Relaxed structures: SrHfO3/BaTi0.75Ge0.25O3 on LaScO3(001)

Each layer is strained to the substrate's lattice, and an alloy is one ordered cell. In a superlattice, the layers' middles were held while the interfaces relaxed.

Bulk BaTi0.75Ge0.25O3, strained in its (001) plane, started from a⁻a⁻c⁻ tilts (BaTi0.75Ge0.25O3), relaxed in r2SCAN:
{"group": "P4/mmm", "cell": {"a": 5.733, "c": 7.828}, "sites": [["Ba", "4i", 0, 0.5, 0.2515], ["Ge", "1d", 0.5, 0.5, 0.5], ["O", "2g", 0, 0, 0.2507], ["O", "2h", 0.5, 0.5, 0.2553], ["O", "4j", 0.2504, 0.2504, 0], ["O", "4k", 0.2531, 0.2531, 0.5], ["Ti", "1a", 0, 0, 0], ["Ti", "1b", 0, 0, 0.5], ["Ti", "1c", 0.5, 0.5, 0]]}

A superlattice of the two layers (11 Ba, 3 Ge, 13 Hf, 72 O, 13 Sr and 8 Ti atoms), relaxed in r2SCAN:
120
Lattice="5.733 0 0 0 5.733 0 0 0 48.2179" pbc="T T T"
O 4.355 1.4 -0.002
O 4.323 4.343 0
Ba 2.87 0.015 1.987
Ba 5.721 2.918 1.988
O 0.057 5.723 1.952
O 2.82 2.824 2.058
Ti 0.019 0.126 3.894
O 1.428 1.419 3.933
O 4.339 1.383 3.901
Ge 2.839 2.982 3.934
O 4.242 4.228 3.9
O 1.462 4.252 3.931
O 2.869 2.838 5.825
Ba 2.874 0.013 5.872
Ba 5.724 2.9 5.871
O 5.732 5.723 5.882
Ti 0 0 7.828
O 1.436 1.436 7.828
O 4.297 1.436 7.828
Ti 2.867 2.866 7.828
O 1.436 4.297 7.828
O 4.297 4.297 7.828
O 0 0 9.791
Ba 2.867 0 9.797
Ba 0 2.866 9.797
O 2.867 2.867 9.827
Ti 0 0 11.742
O 1.451 1.451 11.742
O 4.282 1.451 11.742
Ge 2.867 2.866 11.742
O 1.451 4.282 11.742
O 4.282 4.282 11.742
O 0 0 13.694
Ba 2.867 0 13.688
Ba 0 2.866 13.688
O 2.866 2.866 13.658
Ti 0.153 0 15.678
O 1.368 1.403 15.665
O 4.22 1.481 15.675
Ti 2.996 2.866 15.654
O 1.369 4.332 15.662
O 4.221 4.251 15.673
Ba 2.926 0 17.642
Ba 0.038 2.87 17.645
O 5.708 5.726 17.618
O 2.797 2.87 17.693
Ti 0.123 0.009 19.599
O 1.416 1.382 19.624
O 4.245 1.472 19.557
Ge 3 2.868 19.575
O 1.404 4.339 19.638
O 4.212 4.28 19.583
Sr 2.946 0.022 21.413
O 2.894 2.819 21.442
O 5.58 0.007 21.499
Ba 0.017 2.883 21.485
O 1.723 4.579 23.373
O 1.199 1.674 23.536
Hf 2.85 2.86 23.574
Hf 0.036 5.715 23.595
O 4.087 1.214 23.719
O 4.531 4.074 23.779
O 0.309 0.023 25.643
Sr 5.725 2.736 25.637
O 2.571 2.971 25.625
Sr 2.879 5.615 25.587
O 4.068 1.201 27.407
O 4.541 4.059 27.455
Hf 2.877 2.873 27.689
Hf 5.725 5.732 27.695
O 1.209 1.66 27.933
O 1.659 4.523 27.962
Sr 2.841 0.151 29.735
O 3.237 2.774 29.742
Sr 0.027 3.015 29.733
O 5.36 5.661 29.745
O 1.219 1.648 31.507
O 1.648 4.515 31.507
Hf 0 0 31.793
Hf 2.867 2.866 31.793
O 4.085 1.218 32.08
O 4.514 4.085 32.08
O 0.379 0.083 33.846
Sr 5.706 2.716 33.846
O 2.487 2.949 33.846
Sr 2.893 5.583 33.846
O 4.085 1.218 35.613
O 4.514 4.085 35.613
Hf 0 0 35.899
Hf 2.867 2.866 35.899
O 1.219 1.648 36.186
O 1.648 4.515 36.186
Sr 2.84 0.15 37.952
O 3.246 2.784 37.952
Sr 0.027 3.017 37.952
O 5.354 5.65 37.952
O 1.216 1.648 39.727
O 1.65 4.516 39.725
Hf 2.87 2.865 39.999
Hf 5.729 5.732 40.004
O 4.079 1.21 40.287
O 4.52 4.077 40.286
O 0.351 0.073 42.063
Sr 5.71 2.716 42.071
O 2.512 2.943 42.053
Sr 2.888 5.582 42.069
O 4.052 1.177 43.893
O 4.545 4.048 43.901
Hf 2.846 2.85 44.098
Hf 0.017 5.72 44.116
O 1.156 1.702 44.337
O 1.704 4.565 44.341
O 3.118 2.807 46.15
Sr 2.873 0.056 46.223
Sr 5.712 2.934 46.222
O 5.506 5.69 46.195
O 1.403 1.382 48.017
O 1.394 4.321 48.023
Ti 5.697 0.031 48.119
Hf 2.863 2.885 48.166
